Relaxed point defects in LaAuO (P4/nmm)

Each is one defect in a periodic cell, named by the atoms that it adds and removes. Nearby atoms may have rearranged, and its site needn't be the most stable one. Unless it was free, the lattice is the bulk crystal's, which may come from another functional.

One interstitial He atom (Au16HeLa16O16), relaxed in r2SCAN with the lattice free:
49
Lattice="8.1815 0.1216 7.5257 8.1815 -0.1216 -7.5257 0 8.0777 -7.3952" pbc="T T T"
Au 7.127 6.758 -11.887
Au 9.222 5.014 -10.537
La 7.207 2.937 -8.664
La 7.194 6.997 -8.643
La 11.25 6.997 -8.643
La 3.096 7.066 -8.636
O 5.133 6.996 -7.464
O 13.311 6.996 -7.464
O 9.222 2.898 -7.39
O 7.189 4.961 -7.406
O 11.256 4.961 -7.406
O 9.222 6.995 -7.372
La 9.222 0.797 -6.253
La 5.092 4.924 -6.275
La 13.352 4.924 -6.275
La 9.222 4.921 -6.175
Au 7.102 2.798 -4.393
Au 11.343 2.798 -4.393
Au 3.16 2.941 -4.401
Au 3.135 6.88 -4.362
Au 6.541 6.955 -4.222
Au 11.903 6.955 -4.222
Au 9.222 6.989 -3.686
Au 5.096 1.031 -3.077
Au 13.348 1.031 -3.077
Au 9.222 1.054 -3.064
Au 5.03 4.868 -3.036
Au 13.414 4.868 -3.036
He 9.222 4.396 -2.301
La 7.125 2.976 -1.184
La 11.319 2.976 -1.184
La 3.056 3.058 -1.138
La 7.166 7.188 -1.11
O 3.071 0.969 0.03
O 7.174 0.951 0.018
O 11.27 0.951 0.018
O 15.374 0.969 0.03
O 5.134 3.005 0.041
O 9.222 3.002 -0.011
O 13.31 3.006 0.041
O 7.21 5.061 -0.039
O 11.235 5.061 -0.039
O 9.222 7.11 0.075
La 5.118 0.94 1.221
La 13.327 0.94 1.221
La 9.222 0.975 1.217
La 9.222 5.034 1.26
Au 7.103 3.063 3.125
Au 9.222 1.599 4.431

N in place of one O atom (Au16La16NO15, charge +1), loosely relaxed in r2SCAN:
48
Lattice="0 8.1002 -7.5616 8.1002 0 -7.5616 -8.1002 0 -7.5616" pbc="T T T"
Au -1.195 6.905 -19.528
Au 0.917 5.045 -18.204
La -1.012 2.955 -16.363
La 3.03 7.122 -16.368
La -1.027 7.095 -16.317
La -5.181 7.17 -16.312
O -3.013 3.049 -15.155
O 3.018 5.062 -15.195
O -1.007 1.037 -15.058
O 1.567 2.496 -15.115
O -0.915 4.967 -15.127
O -5.07 5.094 -15.119
O 1.001 7.062 -15.09
O 5.054 7.097 -15.121
O -3.125 7.174 -15.12
O -7.124 7.057 -15.02
La -3.043 5.078 -13.927
La 1.095 5.056 -13.892
La 5.051 5.056 -13.93
La 0.876 0.83 -13.596
Au -5.092 2.99 -12.156
Au -0.988 3.137 -12.045
Au -4.973 7.075 -12.017
Au 3.052 7.061 -11.981
Au -0.946 7.153 -11.995
Au 2.996 3.022 -11.934
Au -3.027 0.919 -10.675
Au 5.087 0.992 -10.707
Au 4.994 5 -10.694
Au 1.024 5.139 -10.697
Au -2.858 5.247 -10.723
Au 1.057 1.048 -10.536
La -4.88 3.172 -9.093
La -0.971 3.049 -8.824
La 3.041 3.071 -8.787
La -1.006 7.1 -8.755
O -3.014 3.069 -7.657
O -1.045 1.021 -7.562
O 3.037 1.017 -7.561
N -5.46 1.392 -7.577
O 1.005 3.042 -7.56
O -1.017 5.065 -7.565
La -3.111 1.128 -6.367
La 0.98 1.006 -6.338
La 5.032 1.019 -6.318
La 0.996 5.02 -6.296
Au -1.086 3.033 -4.429
Au 1.025 1.059 -3.194

N in place of one O atom (Au36La36NO35, charge -1), relaxed in r2SCAN:
108
Lattice="0 12.1503 -7.5616 12.1503 0 -7.5616 -12.1503 0 -7.5616" pbc="T T T"
Au -1.014 11.13 -19.558
Au 3.046 11.114 -19.534
Au -3.037 9.106 -18.239
Au 1.009 9.1 -18.232
La -1.01 3.045 -16.361
La -5.059 7.086 -16.356
La -1.015 7.09 -16.355
La -5.064 11.13 -16.361
La -1.014 11.137 -16.356
La 3.038 11.133 -16.356
La 7.089 11.136 -16.356
La 3.037 7.069 -16.342
La -9.112 11.175 -16.334
O -3.038 3.042 -15.124
O 0.978 3.071 -15.121
O -1.023 5.075 -15.124
O 3.038 5.076 -15.084
O -7.082 7.087 -15.12
O -3.037 7.087 -15.121
O 1.007 7.088 -15.12
O 5.067 7.087 -15.121
O -9.112 9.1 -15.085
O -5.05 9.102 -15.124
O -1.011 9.114 -15.124
O 3.038 9.107 -15.123
O 7.088 9.113 -15.124
O -7.053 11.103 -15.123
O -3.037 11.133 -15.124
O 1.011 11.135 -15.123
O 5.064 11.134 -15.123
O 9.112 11.132 -15.124
La 1.05 1.012 -13.912
La -3.038 5.065 -13.89
La 1.006 5.061 -13.885
La 5.07 5.06 -13.886
La -7.08 9.115 -13.886
La -3.035 9.111 -13.891
La 1.012 9.112 -13.891
La 5.063 9.11 -13.889
La 9.113 9.11 -13.891
Au -5.05 3.038 -12.015
Au -1.012 3.045 -11.998
Au 7.093 3.043 -11.998
Au 3.035 3.058 -11.972
Au -9.111 7.078 -11.989
Au -5.052 7.086 -12.009
Au -1.02 7.088 -12.008
Au 3.038 7.096 -11.99
Au 7.096 7.093 -12.007
Au 11.133 7.081 -12.007
Au -5.06 11.13 -11.998
Au -1.022 11.136 -12.016
Au 3.036 11.139 -12.001
Au 7.101 11.137 -12.012
Au -7.068 1.005 -10.713
Au -3.028 1.013 -10.697
Au 1.015 1.01 -10.682
Au 5.061 1.015 -10.683
Au -11.145 5.065 -10.687
Au -7.082 5.068 -10.688
Au -3.034 5.069 -10.678
Au 1.012 5.074 -10.673
Au 5.066 5.076 -10.671
Au 9.111 5.071 -10.677
Au -7.087 9.102 -10.673
Au -3.042 9.109 -10.679
Au 1.006 9.109 -10.688
Au 5.071 9.111 -10.687
La -9.113 3 -8.772
La -5.064 3.045 -8.801
La -1.016 3.038 -8.797
La 3.039 3.039 -8.793
La 7.09 3.039 -8.795
La -5.06 7.089 -8.795
La -1.013 7.086 -8.796
La 3.04 7.105 -8.78
La -1.01 11.131 -8.8
N -9.112 1.013 -7.562
O -5.048 1.013 -7.602
O -1.017 1.014 -7.565
O 3.039 1.012 -7.564
O 7.094 1.013 -7.565
O 11.126 1.013 -7.602
O -3.037 3.042 -7.563
O 1.01 3.038 -7.562
O 5.065 3.038 -7.561
O -7.053 3.071 -7.561
O -5.05 5.074 -7.563
O -1.01 5.062 -7.564
O 3.039 5.068 -7.562
O 7.089 5.063 -7.563
O -3.037 7.087 -7.562
O 1.008 7.086 -7.559
O -1.022 9.102 -7.563
O 0.978 11.103 -7.561
La -7.124 1.012 -6.351
La -3.054 1.013 -6.344
La 1.012 1.012 -6.332
La 5.065 1.012 -6.332
La 9.13 1.012 -6.343
La -3.034 5.066 -6.33
La 1.014 5.063 -6.33
La 5.065 5.064 -6.329
La 1.006 9.114 -6.323
Au -1.022 3.037 -4.45
Au 3.044 3.036 -4.44
Au 0.996 1.023 -3.152
Au -3.047 1.013 -3.135

Pt in place of one Au atom (Au15La16O16Pt, charge +1), loosely relaxed in r2SCAN:
48
Lattice="0 8.1002 -7.5616 8.1002 0 -7.5616 -8.1002 0 -7.5616" pbc="T T T"
Au -1.402 6.194 -19.176
Au 1.197 5.166 -18.181
La -0.884 3.197 -16.391
La 3.127 7.165 -16.291
La -0.864 7.265 -16.294
La -5.052 7.262 -16.236
O -0.914 1.169 -15.207
O -2.951 3.203 -15.246
O -4.992 5.193 -15.193
O -0.916 5.193 -15.178
O -2.948 7.244 -15.181
O 1.101 3.163 -15.057
O -7.068 7.243 -15.05
O 5.194 7.251 -15.139
O 3.119 5.149 -15.047
O 1.136 7.216 -15.002
La 5.227 5.171 -14.065
La 1.023 1.142 -13.874
La -2.959 5.201 -13.939
La 1.063 5.189 -13.856
Au -4.813 3.405 -12.008
Au -0.94 3.427 -12.043
Au -4.98 6.905 -11.995
Au -1.104 7.092 -12.041
Au 3.558 6.101 -11.575
Au 4.818 3.645 -11.381
Pt -1.171 0.8 -11.235
Au -3.904 0.707 -11.064
Au 1.5 1.013 -10.82
Au 4.55 0.964 -10.776
Au -2.929 5.216 -10.662
Au 1.002 5.248 -10.654
La -0.895 3.126 -8.854
La -0.928 7.219 -8.875
La -4.979 3.164 -8.761
La 3.081 3.158 -8.811
O -0.875 5.196 -7.662
O -2.92 3.099 -7.617
O 1.091 3.141 -7.571
O 3.127 1.141 -7.521
O -0.882 1.153 -7.512
O -4.992 1.178 -7.409
La 5.192 1.216 -6.391
La -2.901 1.119 -6.295
La 1.127 1.171 -6.271
La 1.111 5.172 -6.336
Au -0.564 3.224 -4.375
Au 1.431 1.433 -3.204

Pt in place of one Au atom (Au15La16O16Pt, charge +3), loosely relaxed in r2SCAN:
48
Lattice="0 8.1002 -7.5616 8.1002 0 -7.5616 -8.1002 0 -7.5616" pbc="T T T"
Au -1.656 8.027 -19.3
Pt 1.031 7.51 -18.993
Au 0.84 4.917 -18.156
La -1.061 3.264 -16.43
La -1.016 7.302 -16.363
La 2.872 7.269 -16.359
La -5.193 7.369 -16.354
O -1.099 1.259 -15.256
O -5.194 5.334 -15.224
O -7.2 7.327 -15.176
O -3.115 7.308 -15.238
O 4.934 7.338 -15.233
O -1.101 5.29 -15.125
O 0.924 3.287 -15.006
O 2.949 5.33 -14.972
O 0.911 7.318 -15.039
La -3.18 5.254 -14.067
La 0.877 1.208 -13.957
La 0.898 5.305 -13.869
La 5.003 5.426 -13.796
Au -4.547 3.125 -12.007
Au -4.857 5.965 -11.551
Au 3.131 0.998 -11.393
Au 4.597 3.217 -11.384
Au 2.983 5.513 -11.351
Au 0.903 7.421 -11.324
Au 0.328 2.013 -10.962
Au 0.267 4.768 -10.937
Au -2.477 4.913 -10.899
La 2.78 3.312 -8.903
La -1.121 7.238 -8.846
La -5.142 3.356 -8.676
La -1.158 3.306 -8.563
O 4.919 3.33 -7.832
O 2.881 1.258 -7.733
O -1.084 1.192 -7.55
O -5.158 1.266 -7.557
O 0.904 3.301 -7.49
O -1.109 5.364 -7.451
O -3.172 3.302 -7.409
La 4.95 1.332 -6.614
La -3.127 1.21 -6.357
La 0.968 1.286 -6.317
La 0.953 5.349 -6.282
Au -0.934 3.48 -4.606
Au 3.667 0.204 -4.087
Au -1.536 0.845 -3.787
Au 1.2 2.032 -3.277

Pt in place of one Au atom (Au15La16O16Pt, atomic moments summing to 0.5 μB), loosely relaxed in r2SCAN:
48
Lattice="0 8.1002 -7.5616 8.1002 0 -7.5616 -8.1002 0 -7.5616" pbc="T T T"
Au -0.87 7.223 -19.397
Au 1.017 5.05 -18.242
La -1.015 3.034 -16.369
La -5.063 7.081 -16.367
La 3.03 7.091 -16.381
La -1.01 7.087 -16.319
O 1.014 3.054 -15.146
O -1.017 5.059 -15.125
O 3.037 5.064 -15.123
O -3.039 7.079 -15.123
O 1.015 7.089 -15.121
O 5.061 7.086 -15.121
La 1.016 1.011 -13.946
La -3.038 5.059 -13.862
La 1.006 5.057 -13.89
La 5.064 5.058 -13.933
Au -0.963 2.996 -11.982
Au -5.038 3.057 -12.006
Au -5.107 7.128 -11.977
Au -1.037 7.056 -12.004
Au 3.037 7.083 -12
Au 2.94 2.93 -11.83
Pt 1.033 1.034 -11.054
Au 5.052 5.051 -10.798
Au -3.041 1.018 -10.681
Au 5.068 0.995 -10.681
Au -3.044 5.058 -10.683
Au 1.005 5.069 -10.681
La -5.054 3.043 -8.819
La -1.005 3.026 -8.819
La 3.031 3.026 -8.754
La -1.018 7.08 -8.82
O -5.039 1.012 -7.586
O -1.006 1.012 -7.562
O 3.03 1.004 -7.557
O 7.068 1.009 -7.582
O -3.035 3.032 -7.56
O 1.007 3.026 -7.556
O 5.062 3.036 -7.558
O -1.01 5.059 -7.564
O 3.042 5.059 -7.562
O 1.009 7.064 -7.582
La -3.038 1.002 -6.327
La 1.01 1.008 -6.302
La 5.064 1.016 -6.325
La 1.019 5.062 -6.328
Au -1.015 3.03 -4.439
Au 1.014 1.011 -3.118

Pt in place of one Au atom (Au15La16O16Pt, charge +2, atomic moments summing to 0.6 μB), relaxed in r2SCAN:
48
Lattice="0 8.1002 -7.5616 8.1002 0 -7.5616 -8.1002 0 -7.5616" pbc="T T T"
Au -0.84 7.259 -19.188
Au 1.049 5.062 -18.299
La -1.028 3.031 -16.388
La -5.064 7.069 -16.392
La 3.03 7.077 -16.345
La -1.026 7.072 -16.225
O 1.004 3.064 -15.192
O -3.035 3.035 -15.099
O -1.033 5.035 -15.097
O 3.022 5.043 -15.143
O -5.06 5.064 -15.102
O -3.062 7.061 -15.094
O 1.012 7.08 -15.1
O 5.061 7.083 -15.137
La 1.006 1.002 -14.092
La 5.053 5.048 -14.014
La 1.008 5.048 -13.895
La -3.048 5.047 -13.836
Au -5.034 3.06 -12.011
Au -1.063 7.032 -12.012
Au 3.047 7.093 -12.002
Au -0.888 2.957 -11.898
Au -5.176 7.201 -11.887
Au 3.062 3.056 -11.643
Pt 1.107 1.117 -11.338
Au 5.149 5.146 -11.033
Au 5.058 0.96 -10.73
Au -3.019 1.059 -10.725
Au -3.054 5.04 -10.682
Au 0.988 5.072 -10.724
La -5.063 3.032 -8.877
La -1.029 7.067 -8.875
La -1.019 3.027 -8.791
La 3.024 3.021 -8.67
O -5.031 1.002 -7.631
O 7.043 1 -7.628
O -3.053 3.016 -7.58
O -1.011 5.058 -7.579
O 1.004 7.038 -7.626
O -1.015 1.011 -7.543
O 3.022 0.991 -7.539
O 0.993 3.016 -7.538
La -3.047 1.004 -6.337
La 1.002 0.999 -6.26
La 5.057 1 -6.333
La 1.004 5.054 -6.338
Au -1.015 3.027 -4.433
Au 0.998 0.997 -3.122
